Relaxed crystal structures

CuC6N4H8 (Fdd2), relaxed in r2SCAN:
{"group": "Fdd2", "cell": {"a": 15.721, "b": 24.66, "c": 7.936}, "sites": [["Cu", "16b", 0.0799, 0.169, 0], ["C", "16b", 0.0033, 0.2541, 0.7738], ["C", "16b", 0.0148, 0.4226, 0.7986], ["C", "16b", 0.0388, 0.4814, 0.7667], ["C", "16b", 0.0669, 0.392, 0.3211], ["C", "16b", 0.0898, 0.3851, 0.7709], ["C", "16b", 0.1034, 0.2928, 0.9036], ["N", "16b", 0.0028, 0.3041, 0.7141], ["N", "16b", 0.0054, 0.3709, 0.373], ["N", "16b", 0.0644, 0.245, 0.8905], ["N", "16b", 0.0672, 0.3284, 0.799], ["H", "16b", 0.0079, 0.0818, 0.4281], ["H", "16b", 0.0368, 0.0893, 0.2138], ["H", "16b", 0.0406, 0.2767, 0.2334], ["H", "16b", 0.0717, 0.485, 0.6457], ["H", "16b", 0.0839, 0.4947, 0.8633], ["H", "16b", 0.0937, 0.053, 0.7345], ["H", "16b", 0.1131, 0.3889, 0.642], ["H", "16b", 0.1085, 0.1439, 0.6087]]}

NaAu(CN)2 (R-3m), relaxed in r2SCAN:
{"group": "R-3m", "cell": {"a": 3.597, "c": 27.012}, "sites": [["Na", "3a", 0, 0, 0], ["Au", "3b", 0, 0, 0.5], ["C", "6c", 0, 0, 0.427], ["N", "6c", 0, 0, 0.3839]]}

Pt(CN)2 (Cm), relaxed in r2SCAN:
{"group": "Cm", "cell": {"a": 5.075, "b": 7.355, "c": 5.076, "beta": 90.61}, "sites": [["Pt", "2a", 0, 0, 0], ["C", "2a", 0.3772, 0, 0.0005], ["N", "2a", 0.6051, 0, 0.0012], ["C", "2a", -0.0005, 0, 0.6227], ["N", "2a", -0.0011, 0, 0.3949]]}

KPt(CN)3 (C2), relaxed in r2SCAN:
{"group": "C2", "cell": {"a": 7.391, "b": 5.059, "c": 8.381, "beta": 90.64}, "sites": [["K", "2b", 0, 0.5, 0.5], ["Pt", "2a", 0, -0.0007, 0], ["C", "2a", 0, 0.3759, 0], ["N", "2a", 0, 0.6047, 0], ["C", "4c", 0.0968, -0.0009, 0.2214], ["N", "4c", 0.1543, -0.0013, 0.3512]]}

KPt3(CN)7 (C2), relaxed in r2SCAN:
{"group": "C2", "cell": {"a": 7.476, "b": 5.069, "c": 18.178, "beta": 102.17}, "sites": [["K", "2b", 0, 0, 0.5], ["Pt", "2a", 0, -0.0163, 0], ["Pt", "4c", 0.3893, -0.0066, 0.2691], ["C", "2a", 0, 0.3609, 0], ["N", "2a", 0, 0.5891, 0], ["C", "4c", 0.3893, 0.3702, 0.2689], ["N", "4c", 0.3897, 0.5986, 0.2694], ["C", "4c", 0.1491, -0.0152, 0.1033], ["N", "4c", 0.2376, -0.0134, 0.1637], ["C", "4c", 0.5348, -0.0023, 0.3698], ["N", "4c", 0.6229, -0.0007, 0.4309]]}

AuCN (R3m), relaxed in r2SCAN:
{"group": "R3m", "cell": {"a": 6.345, "c": 5.061}, "sites": [["Au", "3a", 0, 0, 0], ["C", "3a", 0, 0, 0.3787], ["N", "3a", 0, 0, 0.6077]]}

KPt7(CN)15 (C2), relaxed in r2SCAN:
{"group": "C2", "cell": {"a": 7.542, "b": 5.072, "c": 36.567, "beta": 95.43}, "sites": [["K", "2b", 0, 0.5, 0.5], ["Pt", "2a", 0, -0.039, 0], ["Pt", "4c", 0.3184, -0.0314, 0.1304], ["Pt", "4c", 0.6353, -0.0203, 0.2593], ["Pt", "4c", 0.9532, -0.0069, 0.3882], ["C", "2a", 0, 0.3382, 0], ["N", "2a", 0, 0.5662, 0], ["C", "4c", 0.3184, 0.3458, 0.1304], ["N", "4c", 0.3183, 0.5738, 0.1303], ["C", "4c", 0.6354, 0.3569, 0.2592], ["N", "4c", 0.6353, 0.5849, 0.2592], ["C", "4c", 0.9532, 0.3699, 0.3881], ["N", "4c", 0.9535, 0.5981, 0.3884], ["C", "4c", 0.1218, -0.0381, 0.0501], ["N", "4c", 0.1945, -0.0367, 0.0794], ["C", "4c", 0.4375, -0.0279, 0.1791], ["N", "4c", 0.5106, -0.0259, 0.2083], ["C", "4c", 0.7551, -0.0164, 0.3079], ["N", "4c", 0.8286, -0.014, 0.3371], ["C", "4c", 0.0724, -0.0025, 0.4371], ["N", "4c", 0.1445, -0.0009, 0.4667]]}

KPt5(CN)11 (C2), relaxed in r2SCAN:
{"group": "C2", "cell": {"a": 7.52, "b": 5.071, "c": 28.092, "beta": 105.33}, "sites": [["K", "2b", 0, 0.5, 0.5], ["Pt", "2a", 0, -0.0272, 0], ["Pt", "4c", 0.4307, -0.0198, 0.1755], ["Pt", "4c", 0.8573, -0.0067, 0.3492], ["C", "2a", 0, 0.35, 0], ["N", "2a", 0, 0.5781, 0], ["C", "4c", 0.4306, 0.3574, 0.1754], ["N", "4c", 0.4305, 0.5855, 0.1753], ["C", "4c", 0.8573, 0.3701, 0.3492], ["N", "4c", 0.8577, 0.5984, 0.3494], ["C", "4c", 0.165, -0.0264, 0.0675], ["N", "4c", 0.2628, -0.025, 0.1069], ["C", "4c", 0.5915, -0.016, 0.241], ["N", "4c", 0.6895, -0.0138, 0.2804], ["C", "4c", 0.0179, -0.0024, 0.415], ["N", "4c", 0.1148, -0.0007, 0.4549]]}

KPt5(CN)11 (P1), relaxed in r2SCAN:
{"group": "P1", "cell": {"a": 4.335, "b": 4.733, "c": 27.506, "alpha": 98.69, "beta": 94.48, "gamma": 67.84}, "sites": [["K", "1a", 0.5, 0.5, 0.5], ["Pt", "1a", -0.4728, -0.0278, -0.0001], ["C", "1a", 0.15, 0.3495, -0.0001], ["N", "1a", -0.0784, 0.5773, -0.0001], ["Pt", "1a", 0.2577, 0.9065, 0.1753], ["C", "1a", 0.8805, 0.2837, 0.1753], ["N", "1a", 0.6522, 0.5115, 0.1751], ["Pt", "1a", -0.2187, 0.053, 0.8245], ["C", "1a", 0.4041, 0.4303, 0.8246], ["N", "1a", 0.1758, 0.6582, 0.8247], ["Pt", "1a", -0.0131, 0.8458, 0.3491], ["C", "1a", 0.6099, 0.2223, 0.349], ["N", "1a", 0.3815, 0.4505, 0.3491], ["Pt", "1a", 1.0262, 0.1401, 0.6508], ["C", "1a", 0.6494, 0.517, 0.651], ["N", "1a", 0.4212, 0.7449, 0.6505], ["C", "1a", 0.426, 0.9454, 0.0674], ["C", "1a", 0.6263, 0.0009, 0.9325], ["N", "1a", 0.3647, 0.9296, 0.1068], ["N", "1a", 0.6848, 0.0196, 0.8931], ["C", "1a", 0.1563, 0.8828, 0.2408], ["C", "1a", 0.8751, 0.0844, 0.759], ["N", "1a", 0.0942, 0.8674, 0.2802], ["N", "1a", 0.9328, 0.1043, 0.7196], ["C", "1a", 0.8887, 0.8204, 0.4148], ["C", "1a", 0.1159, 0.1743, 0.585], ["N", "1a", 0.8339, 0.8008, 0.4547], ["N", "1a", 0.1675, 0.1974, 0.5452]]}

Pt(CN)2 (Amm2), relaxed in r2SCAN:
{"group": "Amm2", "cell": {"a": 3.489, "b": 7.145, "c": 7.221}, "sites": [["Pt", "2a", 0, 0, 0], ["C", "4d", 0, 0.189, 0.1885], ["N", "4d", 0, 0.303, 0.3021]]}

KPt3(CN)7 (Ama2), relaxed in r2SCAN:
{"group": "Ama2", "cell": {"a": 6.996, "b": 38.236, "c": 5.074}, "sites": [["K", "4b", 0.25, 0.2291, 0], ["Pt", "4a", 0, 0, 0.482], ["Pt", "8c", 0.0006, 0.3656, 0.9923], ["C", "4a", 0, 0, 0.8595], ["C", "8c", 0.0007, 0.3656, 0.3692], ["C", "8c", 0.0009, 0.4484, 0.9831], ["C", "8c", 0.0035, 0.1848, 0.4971], ["N", "4a", 0, 0, 0.0872], ["N", "8c", 0.0002, 0.1347, 0.0972], ["N", "8c", 0.0016, 0.4182, 0.9851], ["N", "8c", 0.0109, 0.2152, 0.4992]]}

KPt3(CN)7 (C2221), relaxed in r2SCAN:
{"group": "C222_1", "cell": {"a": 38.231, "b": 5.075, "c": 6.97}, "sites": [["K", "4a", 0.2289, 0, 0], ["Pt", "4b", 0, 0.5007, 0.25], ["C", "4b", 0, 0.8781, 0.25], ["N", "4b", 0, 0.1058, 0.25], ["Pt", "8c", 0.1344, 0.5055, 0.2506], ["C", "8c", 0.1345, 0.8822, 0.2507], ["N", "8c", 0.1346, 0.1102, 0.2499], ["C", "8c", 0.0516, 0.5009, 0.2507], ["N", "8c", 0.0818, 0.5006, 0.2514], ["C", "8c", 0.1848, 0.5074, 0.2469], ["N", "8c", 0.2152, 0.5066, 0.2396]]}
